Relaxed point defects in HfW2O8 (P2/c)

Each is one defect in a periodic cell, named by the atoms that it adds and removes. Nearby atoms may have rearranged, and its site needn't be the most stable one. Unless it was free, the lattice is the bulk crystal's, which may come from another functional.

O in place of one W atom (Hf8O65W15, charge +2), loosely relaxed in r2SCAN:
88
Lattice="0.0897 5.8645 9.5451 -0.0897 5.8645 -9.5451 -9.8925 5.8645 -0.0099" pbc="T T T"
Hf -1.375 6.843 -7.119
O -5.641 11.132 -6.005
O -7.948 12.695 -6.042
O -0.694 5.246 -5.95
O -3.016 6.818 -5.903
O -0.454 8.162 -5.763
O -7.762 9.401 -5.846
O -2.823 9.441 -5.793
O -5.378 8.154 -5.729
W -6.292 9.837 -4.951
W -1.355 3.957 -4.909
W -8.67 13.667 -4.654
W -3.721 7.771 -4.533
O -9.578 9.427 -3.784
O -4.634 9.44 -3.755
O -7.184 8.195 -3.706
O -2.219 8.21 -3.688
O -7.03 10.795 -3.598
O -9.35 12.366 -3.638
O -2.087 4.894 -3.537
O -4.326 6.483 -3.445
Hf -8.752 10.781 -2.479
Hf -3.781 10.845 -2.465
Hf -3.819 4.738 -2.415
O -5.454 4.924 -1.242
O -0.486 4.903 -1.225
O -8.017 6.478 -1.202
O -5.506 10.879 -1.243
O -8.096 12.326 -1.222
O -3.102 12.393 -1.23
O -7.862 9.435 -1.055
O -2.695 9.729 -1.143
O -5.215 14.075 -1.068
O -7.704 15.203 -1.134
O -0.33 2.261 -1.047
O -2.858 3.571 -0.979
O -0.387 8.18 -0.97
O -3.188 6.384 -0.9
O -0.037 10.639 -0.667
O -4.873 8.598 -0.475
W -8.704 13.684 -0.25
W -8.767 7.7 -0.126
W -3.757 13.632 -0.137
W -6.337 9.89 -0.005
W -6.13 3.941 0.143
W -1.179 3.942 0.142
O -3.737 6.947 0.143
W -1.549 9.7 0.224
O -9.461 15.803 0.561
O -4.7 9.198 0.818
O -4.422 6.164 0.948
O -7.07 8.147 0.932
O -2.101 2.3 1.015
O -9.568 9.382 1.004
O -7.053 14.058 0.965
O -4.679 3.52 1.073
O -6.824 5.247 1.16
O -1.764 5.254 1.198
O -9.488 6.768 1.223
O -6.776 11.118 1.205
O -1.98 11.102 1.23
O -4.503 12.654 1.196
O -9.35 12.889 1.247
O -1.867 8.286 1.277
Hf -6.261 6.854 2.357
Hf -6.169 12.779 2.391
Hf -1.089 6.778 2.453
O -2.883 6.798 3.484
O -5.507 11.127 3.532
O -0.499 5.207 3.63
O -7.833 12.662 3.596
O -5.292 8.179 3.655
O -7.693 9.441 3.674
O -2.75 9.423 3.728
O -0.335 8.161 3.823
W -6.18 9.817 4.524
W -1.261 3.954 4.658
W -3.604 7.764 4.827
W -8.567 13.617 4.949
O -7.072 8.172 5.747
O -4.544 9.401 5.709
O -2.166 8.141 5.798
O -9.442 9.432 5.796
O -4.337 6.499 5.865
O -6.857 10.789 5.924
O -1.961 4.977 5.981
O -9.226 12.319 5.994
Hf -8.439 10.743 7.104

O in place of one W atom (Hf8O65W15, charge -2), loosely relaxed in r2SCAN:
88
Lattice="0.0897 5.8645 9.5451 -0.0897 5.8645 -9.5451 -9.8925 5.8645 -0.0099" pbc="T T T"
Hf -1.354 6.843 -7.177
O -3.021 6.814 -6.006
O -5.588 11.195 -6.003
O -0.695 5.283 -5.915
O -2.777 9.401 -5.859
O -0.395 8.139 -5.807
O -5.382 8.208 -5.805
O -7.747 9.499 -5.827
W -6.241 9.898 -4.978
W -1.336 3.992 -4.858
W -8.595 13.614 -4.72
W -3.706 7.803 -4.64
O -9.534 9.465 -3.761
O -4.575 9.456 -3.808
O -7.164 8.211 -3.739
O -2.214 8.163 -3.748
O -9.248 12.317 -3.658
O -4.394 6.505 -3.623
O -6.929 10.808 -3.552
O -2.074 4.955 -3.501
Hf -8.605 10.806 -2.376
Hf -3.799 4.964 -2.342
Hf -3.649 10.699 -2.341
O -8.048 6.475 -1.255
O -5.465 4.911 -1.219
O -0.44 4.93 -1.221
O -0.385 10.783 -1.189
O -8.027 12.353 -1.174
O -3.101 12.378 -1.193
O -0.363 2.318 -1.101
O -3.298 6.596 -1.095
O -0.315 8.122 -1.084
O -2.669 9.592 -1.075
O -5.258 10.5 -1.067
O -5.252 14.031 -1.076
O -2.887 3.62 -0.988
O -7.79 9.389 -0.992
O -7.775 15.278 -1.046
O -5.251 7.777 -0.936
O -4.089 7.42 -0.283
W -8.796 7.702 -0.208
W -3.784 13.661 -0.161
W -8.757 13.67 -0.13
W -1.196 3.976 0.124
W -6.184 3.987 0.176
W -6.187 9.666 0.238
W -1.26 9.779 0.174
O -9.487 15.294 0.903
O -2.106 2.32 0.989
O -4.68 3.545 1.037
O -7.215 8.066 0.966
O -9.617 9.376 1.008
O -7.03 14.031 0.999
O -4.432 6.464 1.064
O -9.516 6.74 1.133
O -6.811 5.287 1.193
O -1.816 5.265 1.181
O -1.92 8.302 1.165
O -6.774 11.086 1.159
O -1.865 11.124 1.208
O -9.434 12.685 1.228
O -4.488 12.667 1.191
O -5.056 9.004 1.443
Hf -5.934 7.065 2.241
Hf -1.282 6.904 2.372
Hf -6.162 12.713 2.363
O -7.719 6.849 3.501
O -7.827 12.732 3.543
O -0.539 5.25 3.566
O -2.903 6.818 3.632
O -5.505 11.143 3.583
O -7.623 9.433 3.683
O -0.352 8.193 3.814
O -2.731 9.442 3.798
O -5.254 8.164 3.89
W -1.2 3.966 4.59
W -6.171 9.854 4.641
W -8.561 13.664 4.922
W -3.608 7.781 5.004
O -9.454 9.42 5.712
O -7.082 8.216 5.804
O -4.516 9.472 5.823
O -1.939 4.931 5.927
O -2.118 8.204 5.891
O -9.205 12.346 5.927
O -4.267 6.489 6.03
O -6.906 10.825 5.957
Hf -8.641 10.691 7.165

O in place of one W atom (Hf8O65W15, charge -4), loosely relaxed in r2SCAN:
88
Lattice="0.0897 5.8645 9.5451 -0.0897 5.8645 -9.5451 -9.8925 5.8645 -0.0099" pbc="T T T"
Hf -1.357 6.865 -7.169
O -3.008 6.809 -5.968
O -5.586 11.205 -5.998
O -0.678 5.275 -5.944
O -2.769 9.415 -5.86
O -0.388 8.146 -5.809
O -5.346 8.248 -5.76
O -7.75 9.49 -5.846
W -6.229 9.885 -5.007
W -1.316 3.99 -4.876
W -8.572 13.625 -4.759
W -3.738 7.818 -4.639
O -7.169 8.199 -3.762
O -9.53 9.469 -3.78
O -4.572 9.502 -3.787
O -2.228 8.216 -3.749
O -9.245 12.328 -3.715
O -4.364 6.538 -3.559
O -6.943 10.786 -3.56
O -2.037 4.978 -3.527
Hf -8.603 10.819 -2.385
Hf -3.713 5.001 -2.294
Hf -3.724 10.711 -2.299
O -5.461 4.869 -1.271
O -8.062 6.488 -1.259
O -5.596 8.298 -1.268
O -0.456 4.92 -1.232
O -0.408 10.79 -1.188
O -8.093 12.411 -1.205
O -3.034 12.39 -1.191
O -0.396 2.303 -1.08
O -5.284 10.856 -1.051
O -5.252 13.996 -1.077
O -7.791 15.297 -1.066
O -2.868 3.539 -1.004
O -0.366 8.153 -1.05
O -7.932 9.437 -1.004
O -2.719 9.603 -1.033
O -3.222 6.264 -0.871
W -8.803 7.706 -0.186
W -3.786 13.627 -0.155
W -6.068 9.464 -0.097
W -8.789 13.701 -0.11
W -1.203 3.945 0.1
W -6.166 3.976 0.135
O -3.936 7.07 0.061
W -1.285 9.794 0.181
O -9.486 15.343 0.905
O -2.132 2.308 1.016
O -4.666 3.542 1.002
O -7.26 8.052 0.954
O -9.652 9.336 1.028
O -7.041 14.038 0.964
O -6.702 5.345 1.126
O -9.537 6.712 1.134
O -6.815 11 1.094
O -1.776 5.218 1.201
O -1.886 8.344 1.229
O -1.887 11.14 1.217
O -9.465 12.713 1.247
O -4.487 12.651 1.208
O -5.07 8.896 1.324
O -4.108 6.385 1.37
Hf -5.866 7.114 2.166
Hf -6.281 12.445 2.162
Hf -1.35 6.861 2.377
O -7.662 6.878 3.468
O -7.824 12.71 3.522
O -0.541 5.255 3.592
O -5.48 11.137 3.607
O -2.871 6.806 3.735
O -7.616 9.455 3.698
O -0.363 8.18 3.807
O -2.725 9.44 3.801
O -5.228 8.179 3.872
W -1.219 3.981 4.634
W -6.156 9.86 4.661
W -8.549 13.656 4.883
W -3.615 7.809 5.049
O -9.452 9.423 5.719
O -7.074 8.212 5.798
O -4.517 9.486 5.837
O -1.957 4.967 5.945
O -2.118 8.243 5.923
O -9.21 12.35 5.909
O -6.913 10.833 5.966
O -4.286 6.527 6.075
Hf -8.656 10.719 7.164

O in place of one W atom (Hf8O65W15, charge -6), loosely relaxed in r2SCAN:
88
Lattice="0.0897 5.8645 9.5451 -0.0897 5.8645 -9.5451 -9.8925 5.8645 -0.0099" pbc="T T T"
Hf -1.331 6.937 -7.155
O -3.041 6.772 -6.039
O -5.636 11.144 -6.027
O -5.414 8.146 -5.861
O -7.803 9.504 -5.911
O -0.742 5.404 -5.792
O -0.34 8.17 -5.787
O -2.745 9.333 -5.814
W -6.289 9.834 -5.038
W -1.354 4.099 -4.717
W -3.718 7.78 -4.684
W -8.54 13.641 -4.739
O -4.596 9.44 -3.929
O -7.207 8.273 -3.824
O -2.261 8.075 -3.699
O -9.507 9.581 -3.663
O -4.421 6.532 -3.606
O -6.876 10.84 -3.624
O -9.2 12.375 -3.648
O -2.118 10.743 -3.526
O -2.136 5.05 -3.343
Hf -8.485 10.857 -2.358
Hf -3.853 10.566 -2.326
Hf -3.587 5.609 -1.886
O -4.972 8.556 -1.405
O -0.258 4.836 -1.252
O -8.051 6.571 -1.293
O -5.338 4.923 -1.183
O -5.497 10.859 -1.15
O -3.194 12.33 -1.243
O -0.458 2.274 -1.108
O -4.117 7.422 -1.092
O -0.345 8.253 -1.091
O -7.771 9.373 -1.058
O -0.343 10.886 -1.135
O -8.082 12.435 -1.123
O -5.313 14.022 -1.074
O -7.759 15.363 -1.06
O -2.925 3.522 -1.011
O -2.655 9.757 -1.041
O -2.278 5.837 -0.394
W -8.856 7.762 -0.195
W -3.81 13.616 -0.199
W -1.281 3.996 0.001
W -8.912 13.643 -0.002
W -6.184 3.948 0.105
W -6.105 9.61 0.084
W -1.255 9.866 0.184
O -7.128 8.021 0.84
O -2.135 2.203 0.931
O -9.589 9.333 0.876
O -4.725 3.471 1.042
O -7.116 13.979 0.993
O -9.489 15.3 0.972
O -6.756 5.283 1.13
O -2.032 8.446 1.095
O -9.816 12.602 1.096
O -9.477 6.734 1.161
O -6.737 10.97 1.157
O -4.531 12.616 1.166
O -4.977 8.946 1.282
O -1.82 11.18 1.272
O -4.244 6.383 1.486
O -1.779 4.642 1.616
Hf -2.338 6.581 1.622
Hf -5.891 7.025 2.21
Hf -6.205 12.597 2.307
O -7.689 6.826 3.495
O -7.876 12.736 3.489
O -2.785 6.902 3.626
O -5.49 11.121 3.602
O -7.571 9.401 3.722
O -0.515 5.244 3.755
O -5.211 8.133 3.808
O -2.726 9.54 3.898
O -0.317 8.425 3.957
W -1.194 3.981 4.693
W -6.092 9.832 4.715
W -8.647 13.706 4.833
W -3.557 7.797 5.012
O -7.025 8.203 5.815
O -9.423 9.425 5.779
O -4.553 9.367 5.779
O -2.098 8.243 5.945
O -9.218 12.392 5.908
O -4.213 6.439 5.967
O -6.888 10.833 5.98
Hf -8.62 10.767 7.179

O in place of one W atom (Hf8O65W15, charge +3, atomic moments summing to 0.8 μB), loosely relaxed in r2SCAN:
88
Lattice="0.0897 5.8645 9.5451 -0.0897 5.8645 -9.5451 -9.8925 5.8645 -0.0099" pbc="T T T"
Hf -1.388 6.826 -7.108
O -0.697 5.236 -5.961
O -5.657 11.143 -5.984
O -8.045 12.658 -6.003
O -3.029 6.825 -5.902
O -0.483 8.173 -5.758
O -7.757 9.405 -5.824
O -2.851 9.47 -5.789
O -5.385 8.158 -5.709
W -1.365 3.945 -4.929
W -6.295 9.845 -4.916
W -8.71 13.698 -4.608
W -3.734 7.756 -4.515
O -9.584 9.435 -3.781
O -7.183 8.202 -3.682
O -2.228 8.213 -3.69
O -4.642 9.431 -3.728
O -2.077 4.893 -3.552
O -7.041 10.804 -3.569
O -9.413 12.399 -3.605
O -4.308 6.45 -3.436
Hf -3.799 4.645 -2.463
Hf -8.793 10.819 -2.494
Hf -3.743 10.854 -2.483
O -5.39 4.96 -1.25
O -0.491 4.901 -1.207
O -8 6.499 -1.189
O -5.456 10.8 -1.167
O -8.085 12.351 -1.231
O -3.108 12.382 -1.221
O -2.98 6.367 -1.067
O -2.762 9.678 -1.111
O -5.193 14.108 -1.085
O -7.685 15.236 -1.144
O -0.336 2.249 -1.041
O -2.843 3.554 -0.974
O -0.382 8.187 -0.978
O -7.889 9.481 -1.048
O -0.059 10.649 -0.711
O -4.931 8.528 -0.269
W -8.693 13.712 -0.26
W -8.785 7.695 -0.107
W -3.756 13.623 -0.125
O -3.468 6.874 0.011
W -6.43 9.921 0.025
W -6.099 3.959 0.113
W -1.179 3.928 0.152
W -1.545 9.698 0.212
O -9.465 15.831 0.521
O -4.189 6.123 0.755
O -4.707 9.147 0.899
O -2.112 2.287 1.022
O -7.08 8.187 0.958
O -9.567 9.365 1.015
O -7.048 14.101 0.96
O -4.665 3.529 1.069
O -6.738 5.307 1.122
O -1.742 5.245 1.213
O -9.488 6.748 1.23
O -1.989 11.098 1.217
O -6.864 11.164 1.194
O -4.54 12.649 1.187
O -9.33 12.907 1.236
O -1.831 8.301 1.29
Hf -6.384 6.833 2.449
Hf -6.193 12.83 2.408
Hf -1.046 6.776 2.462
O -2.872 6.792 3.457
O -5.545 11.127 3.494
O -0.491 5.205 3.638
O -5.313 8.164 3.632
O -7.846 12.674 3.611
O -7.716 9.412 3.671
O -2.76 9.42 3.708
O -0.335 8.163 3.831
W -6.199 9.823 4.504
W -1.28 3.95 4.643
W -3.621 7.743 4.791
W -8.567 13.634 4.972
O -4.575 9.378 5.662
O -4.344 6.482 5.842
O -2.205 8.149 5.789
O -7.087 8.154 5.752
O -9.449 9.444 5.806
O -6.869 10.783 5.907
O -1.941 4.973 6.001
O -9.238 12.338 6.011
Hf -8.449 10.775 7.11

O in place of one W atom (Hf8O65W15, charge +1, atomic moments summing to 0.9 μB), loosely relaxed in r2SCAN:
88
Lattice="0.0897 5.8645 9.5451 -0.0897 5.8645 -9.5451 -9.8925 5.8645 -0.0099" pbc="T T T"
Hf -1.427 6.867 -7.123
O -5.629 11.196 -6.053
O -0.697 5.263 -5.967
O -3.049 6.808 -5.911
O -7.759 9.451 -5.851
O -5.376 8.198 -5.769
O -0.425 8.155 -5.784
O -2.779 9.431 -5.793
W -6.263 9.904 -5.011
W -1.342 3.977 -4.915
W -8.576 13.646 -4.772
W -3.734 7.798 -4.553
O -9.559 9.45 -3.785
O -4.614 9.479 -3.795
O -7.167 8.216 -3.713
O -2.222 8.19 -3.695
O -9.276 12.35 -3.736
O -6.982 10.819 -3.606
O -2.068 4.92 -3.543
O -4.369 6.526 -3.472
Hf -8.717 10.822 -2.509
Hf -3.767 10.841 -2.458
Hf -3.782 4.838 -2.382
O -5.453 4.886 -1.264
O -0.459 4.909 -1.238
O -8.059 6.477 -1.205
O -5.438 10.767 -1.187
O -8.104 12.359 -1.228
O -3.089 12.376 -1.228
O -0.387 2.279 -1.06
O -7.874 9.462 -1.052
O -2.821 9.656 -1.073
O -5.245 14.028 -1.065
O -7.733 15.222 -1.128
O -2.876 3.549 -0.989
O -3.06 6.291 -0.971
O -0.427 8.179 -0.946
O -0.103 10.636 -0.708
O -5.164 8.344 -0.332
W -3.776 13.624 -0.153
W -8.726 13.702 -0.244
W -8.85 7.662 -0.11
W -6.36 9.803 0.002
W -6.145 3.962 0.144
W -1.198 3.954 0.106
O -3.482 6.869 0.176
W -1.591 9.696 0.233
O -9.504 15.83 0.532
O -4.365 6.133 0.929
O -2.137 2.311 1.018
O -7.303 8.157 0.993
O -9.621 9.347 1.001
O -7.078 14.073 0.97
O -4.695 3.506 1.059
O -6.788 5.308 1.126
O -4.982 8.788 1.1
O -1.726 5.246 1.22
O -9.588 6.695 1.188
O -6.726 11.075 1.221
O -2.024 11.105 1.226
O -4.496 12.642 1.196
O -9.363 12.898 1.254
O -1.836 8.341 1.361
Hf -6.022 7.015 2.149
Hf -6.169 12.756 2.366
Hf -1.095 6.772 2.479
O -7.708 6.899 3.415
O -2.879 6.823 3.514
O -5.491 11.173 3.583
O -7.826 12.694 3.582
O -0.483 5.216 3.667
O -5.257 8.229 3.687
O -2.744 9.446 3.74
O -7.666 9.493 3.68
O -0.329 8.177 3.829
W -6.157 9.847 4.562
W -1.218 3.936 4.68
W -3.602 7.796 4.865
W -8.546 13.647 4.948
O -7.036 8.193 5.724
O -4.521 9.437 5.737
O -2.148 8.164 5.812
O -9.421 9.419 5.781
O -4.323 6.517 5.894
O -1.929 4.936 6.025
O -6.858 10.814 5.955
O -9.216 12.341 5.979
Hf -8.468 10.74 7.086

O in place of one W atom (Hf8O65W15, charge -1, atomic moments summing to 0.8 μB), loosely relaxed in r2SCAN:
88
Lattice="0.0897 5.8645 9.5451 -0.0897 5.8645 -9.5451 -9.8925 5.8645 -0.0099" pbc="T T T"
Hf -1.351 6.854 -7.177
O -3.023 6.817 -6.01
O -5.595 11.189 -6.009
O -0.702 5.278 -5.937
O -0.408 8.14 -5.793
O -5.387 8.2 -5.808
O -2.776 9.414 -5.847
O -7.761 9.477 -5.831
W -6.252 9.89 -4.996
W -1.338 4 -4.863
W -8.601 13.599 -4.71
W -3.714 7.794 -4.643
O -9.544 9.453 -3.766
O -4.589 9.458 -3.824
O -7.173 8.205 -3.729
O -2.224 8.162 -3.745
O -9.253 12.3 -3.651
O -4.4 6.501 -3.624
O -6.928 10.802 -3.565
O -2.074 4.958 -3.508
Hf -8.611 10.751 -2.406
Hf -3.742 10.763 -2.414
Hf -3.809 4.951 -2.348
O -8.048 6.468 -1.253
O -5.464 4.923 -1.206
O -0.428 4.931 -1.222
O -8.01 12.323 -1.2
O -3.115 12.383 -1.216
O -0.361 2.314 -1.107
O -3.286 6.604 -1.109
O -2.742 9.607 -1.098
O -5.273 10.507 -1.08
O -0.324 10.75 -1.078
O -5.246 14.053 -1.067
O -2.882 3.628 -0.985
O -5.23 7.797 -0.977
O -0.3 8.148 -1.025
O -7.793 9.379 -0.998
O -7.791 15.274 -1.002
O -4.084 7.425 -0.32
W -8.8 7.695 -0.206
W -8.692 13.638 -0.175
W -3.776 13.662 -0.162
W -1.19 3.98 0.118
W -1.396 9.797 0.1
W -6.161 3.994 0.199
W -6.193 9.665 0.233
O -2.107 2.322 0.986
O -7.208 8.059 0.954
O -9.616 9.365 1.006
O -7.019 14.027 0.995
O -9.465 15.351 0.988
O -4.667 3.55 1.062
O -4.435 6.439 1.094
O -9.523 6.728 1.132
O -6.828 5.277 1.208
O -1.782 5.283 1.178
O -1.794 8.358 1.209
O -6.778 11.081 1.157
O -1.913 11.134 1.171
O -9.38 12.746 1.244
O -4.489 12.665 1.183
O -5.049 9.003 1.421
Hf -5.931 7.054 2.234
Hf -1.217 6.869 2.407
Hf -6.156 12.701 2.364
O -7.73 6.843 3.508
O -0.531 5.248 3.598
O -2.882 6.839 3.611
O -5.511 11.134 3.588
O -7.825 12.711 3.556
O -7.638 9.437 3.691
O -0.343 8.188 3.82
O -2.736 9.449 3.794
O -5.256 8.181 3.875
W -1.209 3.956 4.618
W -6.179 9.841 4.634
W -8.559 13.648 4.925
W -3.598 7.805 4.974
O -9.46 9.416 5.743
O -7.086 8.207 5.808
O -4.515 9.472 5.818
O -2.12 8.206 5.884
O -9.215 12.333 5.942
O -1.951 4.919 5.965
O -4.295 6.51 5.992
O -6.901 10.808 5.98
Hf -8.604 10.703 7.144

O in place of one W atom (Hf8O65W15, charge -3, atomic moments summing to 0.9 μB), loosely relaxed in r2SCAN:
88
Lattice="0.0897 5.8645 9.5451 -0.0897 5.8645 -9.5451 -9.8925 5.8645 -0.0099" pbc="T T T"
Hf -1.318 6.832 -7.186
O -0.663 5.263 -5.968
O -2.991 6.799 -6.029
O -2.805 9.376 -5.877
O -5.607 11.171 -5.897
O -5.394 8.19 -5.806
O -0.382 8.156 -5.836
O -7.77 9.504 -5.837
W -1.3 3.989 -4.881
W -6.282 9.849 -4.935
W -8.585 13.636 -4.757
W -3.69 7.785 -4.661
O -7.208 8.207 -3.768
O -2.21 8.154 -3.765
O -4.58 9.422 -3.796
O -4.38 6.48 -3.664
O -9.531 9.492 -3.732
O -9.223 12.344 -3.676
O -2.007 5.036 -3.538
O -6.927 10.792 -3.505
Hf -3.674 4.945 -2.383
Hf -3.679 10.707 -2.372
Hf -8.603 10.845 -2.364
O -0.457 4.868 -1.264
O -7.983 6.443 -1.273
O -5.37 4.892 -1.225
O -3.242 6.602 -1.233
O -5.234 7.785 -1.174
O -0.36 10.842 -1.197
O -3.102 12.352 -1.176
O -0.304 2.249 -1.1
O -0.311 8.203 -1.094
O -2.646 9.634 -1.126
O -5.27 10.503 -1.071
O -8.105 12.352 -1.098
O -5.281 13.991 -1.075
O -2.891 3.542 -1.017
O -7.791 9.388 -0.988
O -7.746 15.319 -1.034
O -4.056 7.521 -0.576
W -8.711 7.651 -0.199
W -3.811 13.62 -0.15
W -1.152 3.832 0.045
W -8.86 13.648 -0.005
W -6.156 3.975 0.114
W -1.258 9.816 0.135
W -6.208 9.7 0.245
O -7.113 8.024 0.911
O -9.487 15.315 0.92
O -2.098 2.241 0.962
O -4.673 3.477 1.02
O -9.593 9.323 1.006
O -7.083 14.024 1.012
O -1.9 5.082 1.054
O -9.443 6.704 1.144
O -1.973 8.402 1.127
O -6.605 5.346 1.157
O -6.821 11.089 1.186
O -1.858 11.161 1.17
O -4.52 12.614 1.191
O -9.716 12.679 1.203
O -5.017 9.028 1.375
O -3.922 6.591 1.806
Hf -1.934 6.75 2.179
Hf -5.712 7.011 2.269
Hf -6.186 12.735 2.373
O -0.705 5.287 3.46
O -7.659 6.877 3.512
O -7.871 12.721 3.521
O -5.503 11.153 3.565
O -7.623 9.456 3.656
O -2.737 9.415 3.85
O -5.212 8.189 3.934
O -0.383 8.23 3.895
O -2.8 6.79 4.001
W -1.221 4.001 4.545
W -6.182 9.88 4.629
W -8.629 13.644 4.898
W -3.628 7.843 5.178
O -9.476 9.469 5.658
O -7.106 8.284 5.809
O -1.977 4.937 5.896
O -4.56 9.542 5.856
O -6.92 10.877 5.924
O -9.235 12.33 5.928
O -2.174 8.346 6.08
O -4.345 6.551 6.175
Hf -8.627 10.652 7.153

O in place of one W atom (Hf8O65W15, charge -5, atomic moments summing to 0.8 μB), loosely relaxed in r2SCAN:
88
Lattice="0.0897 5.8645 9.5451 -0.0897 5.8645 -9.5451 -9.8925 5.8645 -0.0099" pbc="T T T"
O -4.821 9.294 -8.499
Hf -1.33 6.919 -7.164
O -3 6.808 -5.997
O -5.619 11.175 -5.955
O -7.76 9.531 -5.867
O -0.683 5.396 -5.848
O -5.378 8.18 -5.809
O -0.33 8.181 -5.807
O -2.747 9.37 -5.791
W -6.26 9.857 -4.97
W -1.297 4.086 -4.784
W -8.516 13.672 -4.73
W -3.657 7.817 -4.628
O -7.18 8.273 -3.794
O -4.552 9.458 -3.837
O -2.187 8.118 -3.687
O -9.485 9.579 -3.671
O -4.336 6.539 -3.563
O -9.188 12.403 -3.645
O -6.853 10.845 -3.545
O -2.066 5.016 -3.386
Hf -3.693 10.748 -2.417
Hf -8.52 10.88 -2.366
Hf -3.579 5.353 -1.991
O -5.337 8.139 -1.391
O -8.049 6.564 -1.269
O -5.366 4.812 -1.21
O -0.294 4.855 -1.245
O -0.385 10.873 -1.175
O -3.12 12.359 -1.226
O -0.449 2.28 -1.108
O -0.347 8.226 -1.135
O -2.695 9.68 -1.136
O -5.305 10.652 -1.106
O -8.069 12.42 -1.104
O -2.931 3.466 -1.046
O -7.782 9.417 -1.031
O -5.333 13.941 -1.047
O -7.789 15.36 -1.037
O -4.513 7.206 -0.939
O -2.42 5.839 -0.487
W -8.848 7.762 -0.178
W -3.833 13.59 -0.158
W -1.288 3.962 -0.02
W -8.941 13.634 -0.015
W -6.213 3.927 0.125
W -1.304 9.856 0.137
W -6.184 9.693 0.16
O -2.143 2.199 0.939
O -7.18 8.07 0.904
O -9.62 9.323 0.882
O -9.56 15.283 0.946
O -2.108 8.438 1.018
O -7.144 13.995 1.018
O -6.739 5.289 1.131
O -9.485 6.718 1.149
O -9.856 12.601 1.079
O -6.787 11.057 1.185
O -1.851 11.171 1.231
O -4.516 12.565 1.193
O -4.997 8.981 1.263
O -4.268 6.39 1.544
O -1.819 4.653 1.555
Hf -2.368 6.582 1.586
Hf -5.911 7.052 2.237
Hf -6.179 12.7 2.366
O -7.686 6.843 3.506
O -7.86 12.75 3.516
O -2.756 6.937 3.597
O -5.494 11.171 3.612
O -0.482 5.243 3.655
O -7.551 9.425 3.729
O -5.191 8.191 3.81
O -2.694 9.554 3.847
O -0.274 8.425 3.931
W -1.139 4.001 4.629
W -6.076 9.872 4.717
W -8.618 13.715 4.866
W -3.513 7.867 4.964
O -9.392 9.455 5.75
O -6.99 8.221 5.812
O -4.487 9.458 5.782
O -4.198 6.538 5.95
O -2.049 8.264 5.905
O -9.213 12.401 5.921
O -1.926 4.958 5.964
O -6.876 10.847 5.994
Hf -8.62 10.772 7.189

O in place of one W atom (Hf8O65W15, charge -7, atomic moments summing to 1 μB), loosely relaxed in r2SCAN:
88
Lattice="0.0897 5.8645 9.5451 -0.0897 5.8645 -9.5451 -9.8925 5.8645 -0.0099" pbc="T T T"
Hf -1.328 6.945 -7.159
O -3.04 6.769 -6.045
O -5.636 11.141 -6.041
O -5.415 8.148 -5.864
O -7.812 9.499 -5.914
O -0.74 5.4 -5.792
O -0.343 8.165 -5.777
O -2.742 9.324 -5.813
W -6.286 9.828 -5.053
W -1.353 4.098 -4.717
W -3.726 7.783 -4.7
W -8.542 13.641 -4.722
O -4.591 9.451 -3.953
O -7.201 8.273 -3.826
O -2.273 8.073 -3.697
O -9.507 9.584 -3.662
O -4.423 6.521 -3.631
O -6.878 10.835 -3.644
O -9.196 12.371 -3.637
O -2.115 10.74 -3.52
O -2.131 5.048 -3.345
Hf -3.872 10.536 -2.301
Hf -8.461 10.834 -2.342
Hf -3.588 5.62 -1.897
O -4.943 8.557 -1.481
O -0.248 4.852 -1.25
O -8.077 6.57 -1.282
O -5.336 4.928 -1.188
O -5.501 10.892 -1.189
O -3.187 12.327 -1.243
O -0.446 2.306 -1.094
O -4.08 7.435 -1.149
O -0.348 8.251 -1.084
O -7.768 9.377 -1.053
O -0.35 10.876 -1.128
O -8.079 12.444 -1.138
O -5.313 14.026 -1.075
O -7.758 15.371 -1.059
O -2.919 3.52 -1.014
O -2.647 9.745 -1.025
O -2.286 5.846 -0.407
W -3.812 13.608 -0.195
W -8.833 7.794 -0.15
W -1.278 3.992 -0.017
W -8.902 13.639 -0.005
W -6.183 3.949 0.099
W -6.044 9.611 0.083
W -1.251 9.86 0.195
O -2.138 2.197 0.932
O -7.147 8.024 0.871
O -9.608 9.333 0.899
O -4.721 3.472 1.036
O -7.118 13.992 0.988
O -9.484 15.29 0.973
O -6.755 5.282 1.126
O -2.024 8.439 1.111
O -9.795 12.593 1.095
O -9.476 6.734 1.186
O -6.766 11.009 1.192
O -4.527 12.613 1.161
O -4.953 8.933 1.313
O -1.819 11.175 1.284
O -4.265 6.388 1.46
O -1.794 4.643 1.6
Hf -2.363 6.57 1.605
Hf -5.901 7.05 2.205
Hf -6.243 12.549 2.272
O -7.695 6.83 3.508
O -7.891 12.738 3.492
O -2.802 6.897 3.613
O -5.491 11.12 3.625
O -7.577 9.4 3.739
O -0.528 5.239 3.753
O -5.22 8.128 3.825
O -2.726 9.535 3.899
O -0.317 8.426 3.957
W -1.193 3.977 4.705
W -6.094 9.828 4.724
W -8.643 13.71 4.832
W -3.56 7.789 5.014
O -7.02 8.199 5.826
O -9.425 9.43 5.783
O -4.547 9.36 5.782
O -2.092 8.233 5.937
O -9.223 12.394 5.908
O -4.212 6.434 5.964
O -6.887 10.825 5.995
Hf -8.617 10.803 7.193
